Relaxed surfaces of TlHg3Cd3SnAs3Se12 (R3)

Miller indices refer to the conventional cell with roughly a = 15.6 Å, c = 9.5 Å. A slab's termination, or an adsorbate's site, needn't be the most stable one. Unless it was free, the lattice is the bulk crystal's, which may come from another functional.

A (10-11) slab (6 As, 6 Cd, 6 Hg, 24 Se, 2 Sn and 2 Tl atoms), relaxed in r2SCAN+rVV10 with the first 18 atoms held:
46
Lattice="9.546 0 0 -3.2049 8.9919 0 0 0 28.3666" pbc="T T F"
As 4.825 0.013 11.445
Se 0.745 3.982 11.446
Se 3.526 2.048 11.489
As -1.593 4.555 11.454
Tl 5.97 8.466 12.404
Se 7.472 2.956 13.209
Se 4.221 5.886 13.167
Se 0.276 7.991 13.186
Cd 4.84 3.342 13.408
Hg 1.59 5.658 13.356
Se 7.332 0.085 14.959
Se -2.381 7.034 15.016
Cd 4.728 0.015 15.314
As 1.597 2.28 15.298
Hg -1.543 4.541 15.307
Se 3.95 2.515 15.787
Se 1.091 4.582 15.788
Sn 4.603 6.527 15.785
Se 0.979 4.489 7.194
Se 3.869 2.52 7.282
Se 7.554 0.06 7.352
As 4.736 6.708 7.377
Se -2.474 7.091 7.392
Hg 5.133 0.336 7.935
Cd -1.469 4.841 7.933
Sn 1.488 2.178 8.405
Hg 1.725 5.691 9.49
Cd 4.744 3.552 9.579
Se 0.346 8.002 9.647
Se 7.362 3.005 9.679
Se 4.319 6.165 9.765
Hg 7.865 1.206 17.3
Cd -1.528 7.932 17.333
Se 6.656 3.582 17.399
Se 1.053 1.549 17.538
Se 1.093 7.526 17.466
Tl 3.364 3.04 19.329
As -1.617 4.545 19.251
Se 6.706 6.636 19.293
Se 4.064 8.581 19.314
As 1.695 8.982 19.361
Hg 8.495 1.648 20.778
Cd -1.242 8.097 20.779
Se 6.692 3.488 20.963
Se 1.244 7.477 21.091
Se 1.38 1.508 21.345

A (02-21) slab (6 As, 6 Cd, 6 Hg, 24 Se, 2 Sn and 2 Tl atoms), relaxed in r2SCAN+rVV10 with the first 17 atoms held:
46
Lattice="11.0029 0 0 -0.0595 11.0028 0 0 0 25.466" pbc="T T F"
Se 4.281 4.337 10.887
Se 6.708 6.663 11.041
Se 7.297 1.209 11.572
Se 9.815 3.625 11.562
Se 1.128 7.325 11.552
Se 3.572 9.802 11.595
Cd 5.482 2.794 12.701
Hg 2.68 5.477 12.713
Hg 5.401 8.211 12.744
Cd 8.266 5.433 12.765
Tl 0.644 0.648 13.42
Se 3.761 1.227 13.921
Se 7.26 9.78 13.93
Se 1.125 3.767 14.002
Se 9.76 7.29 13.972
Se 6.671 4.295 14.564
Se 4.239 6.652 14.587
Hg 7.901 0.245 8.047
Cd 0.273 7.755 8.07
Se 1.878 4.376 8.22
Se 4.469 1.888 8.294
Se 9.335 2.204 8.304
Tl 5.757 4.933 8.334
Se 9.174 6.478 8.298
Se 6.462 9.242 8.369
Se 2.117 9.345 8.362
As 2.783 2.771 9.719
Cd 5.326 0.082 10.018
Hg 0.137 5.259 9.954
As 7.97 3.05 10.107
As 3.016 7.966 10.112
Sn 8.452 8.414 10.104
As 2.422 7.99 15.407
Cd 10.849 5.497 15.543
Hg 5.383 10.883 15.543
As 7.971 2.515 15.591
As 8.576 8.628 15.582
Sn 3.362 3.292 15.671
Se 10.051 10.558 16.02
Se 3.753 9.267 16.981
Cd 1.432 10.457 17.016
Se 8.996 4.178 17.11
Se 1.546 6.642 17.14
Se 6.421 1.723 17.154
Hg 0.049 2.89 17.538
Se 2.216 1.833 17.864

A (11-20) slab (6 As, 6 Cd, 6 Hg, 24 Se, 2 Sn and 2 Tl atoms), relaxed in r2SCAN+rVV10 with the first 21 atoms held:
46
Lattice="9.4771 0 0 3.159 9.0081 0 0 0 30.2779" pbc="T T F"
Se 3.536 1.106 11.514
Se 10.511 6.016 11.536
Se 7.352 3.037 11.614
Tl 1.122 0 13.315
Sn 5.252 0 13.315
As 11 4.468 13.324
Se 3.87 5.07 13.338
Se 6.696 6.895 13.258
Se 7.33 2.993 15.001
Se 10.489 6.052 15.065
Se 3.536 1.007 15.174
Hg 4.668 3.397 15.277
Hg 7.827 5.61 15.277
Se 0.71 1.989 16.714
Se 10.511 8.963 16.796
As 7.841 2.278 17.242
Hg 10.986 4.505 17.194
As 4.682 6.766 17.181
Cd 7.881 8.943 17.261
Se 4.171 4.467 17.682
Se 7.029 6.453 17.695
Hg 11.444 6.801 7.281
Se 4.218 7.826 7.328
Se 9.537 5.299 7.428
Se 6.973 6.517 8.917
Se 4.126 4.504 8.988
As 8.025 2.222 9.391
Cd 10.945 4.273 9.374
As 4.611 6.854 9.465
Se 10.599 8.928 9.58
Hg 8.079 8.72 9.749
Se 0.778 1.838 10.037
Cd 7.891 5.573 11.224
Cd 4.765 3.459 11.298
Cd 1.549 1.087 19.012
Cd 11.069 7.977 19.185
Se 4.175 1.475 19.447
Se 9.847 5.607 19.393
Se 4.211 7.536 19.446
Tl 6.687 3.595 19.945
Sn 2.376 4.432 20.582
As 8.147 8.621 20.902
Se 9.975 2.515 21.105
Se 7.156 0.482 21.2
Hg 2.147 1.127 22.3
Se 4.166 0.064 23.141

A (10-10) slab (9 As, 9 Cd, 9 Hg, 36 Se, 3 Sn and 3 Tl atoms), relaxed in r2SCAN+rVV10 with the first 23 atoms held:
69
Lattice="9.4771 0 0 0 15.6025 0 0 0 26.9225" pbc="T T F"
Cd 7.881 13.686 11.704
Hg 7.827 1.962 11.756
Se 1.034 13.901 12.117
Se 1.011 1.686 12.16
Se 3.536 7.744 12.763
As 1.523 3.927 12.876
As 1.523 11.667 12.891
Se 3.87 3.399 13.165
Se 3.87 12.181 13.204
Se 7.352 6.022 13.641
Se 7.33 9.551 13.606
Cd 4.722 5.772 14.034
Hg 4.668 9.762 14.047
Se 6.696 13.801 14.047
Se 6.696 1.859 14.147
Se 0.71 7.824 14.587
Tl 4.281 0 15.154
Sn 8.411 0 15.154
Se 1.034 3.48 15.198
Cd 7.881 3.946 15.218
As 7.841 7.81 15.189
Hg 7.827 11.679 15.153
Se 1.011 12.167 15.19
Se 7.509 10.03 6.996
Se 7.764 5.903 7.202
Cd 5.462 5.858 8.026
Hg 5.29 9.878 8.001
Se 0.116 15.352 8.248
As 8.147 3.82 8.433
As 8.111 11.982 8.378
Se 0.825 11.206 8.582
Se 0.908 4.282 8.825
Se 4.104 1.719 9.084
Se 4.213 13.812 9.124
Hg 1.337 1.729 9.177
Tl 8.892 8.37 9.428
Cd 1.579 13.64 9.414
Se 3.536 6.025 9.552
Se 3.495 9.653 9.664
Se 7.003 0.022 10.13
Hg 4.697 3.749 10.608
As 4.614 0.011 10.685
Se 7.299 4.412 10.703
Sn 5.213 7.797 10.744
Se 7.354 11.261 10.656
Cd 4.738 11.806 10.715
Cd 1.55 5.851 16.183
Hg 1.418 9.79 16.225
Se 4.243 6.098 16.643
Se 4.194 9.441 16.708
Se 6.612 15.592 17.425
As 4.861 3.906 17.617
As 4.796 11.669 17.569
Se 7.156 11.141 17.72
Se 7.215 4.437 17.773
Hg 8.144 1.953 18.075
Cd 8.055 13.572 18.091
Se 1.208 1.767 18.325
Tl 6.555 7.762 18.292
Se 1.105 13.968 18.291
Se 0.579 6.176 18.661
Se 0.543 9.642 18.79
Sn 2.549 7.925 19.147
Hg 1.968 4.049 19.239
Cd 1.958 11.766 19.253
Se 4.449 4.402 19.88
Se 4.412 11.319 19.863
Se 3.904 0.032 20.061
As 1.708 0.055 20.145
